Relaxed structures: YPbPSe

Films of YPbPSe with (110) faces were cut to different thicknesses. Each has the bulk's composition, and bare surfaces. Indices refer to the conventional cell of the ordered crystal (P4/mmm). The in-plane lattice was held at the bulk's, and all atoms relaxed.

The (110) surface of YPbPSe (P4/mmm), 5.9 Å film, relaxed in PBE (GPAW):
8
Lattice="5.9122 0 0 0 5.9546 0 0 0 15.9592" pbc="T T F"
Se 2.956 2.977 6.356
P 0 0 6.595
Pb 0 2.977 6.625
Y 2.956 0 6.723
Y 0 0 9.236
Pb 2.956 2.977 9.334
P 2.956 0 9.364
Se 0 2.977 9.604

The (110) surface of YPbPSe (P4/mmm), 8.9 Å film, relaxed in PBE (GPAW):
12
Lattice="5.9122 0 0 0 5.9546 0 0 0 18.9184" pbc="T T F"
Se 2.956 2.977 6.324
Pb 0 2.977 6.429
P 0 0 6.67
Y 2.956 0 6.764
Y 0 0 9.459
P 2.956 0 9.459
Se 0 2.977 9.459
Pb 2.956 2.977 9.459
P 0 0 12.248
Y 2.956 0 12.154
Pb 0 2.977 12.489
Se 2.956 2.977 12.594

The (110) surface of YPbPSe (P4/mmm), 11.8 Å film, relaxed in PBE (GPAW):
16
Lattice="5.9122 0 0 0 5.9546 0 0 0 21.8775" pbc="T T F"
Se 2.956 2.977 6.293
Pb 0 2.977 6.45
P 0 0 6.706
Y 2.956 0 6.815
Pb 2.956 2.977 9.335
Se 0 2.977 9.425
Y 0 0 9.464
P 2.956 0 9.509
P 0 0 12.369
Y 2.956 0 12.413
Pb 0 2.977 12.542
Se 2.956 2.977 12.453
Y 0 0 15.062
P 2.956 0 15.172
Pb 2.956 2.977 15.427
Se 0 2.977 15.584
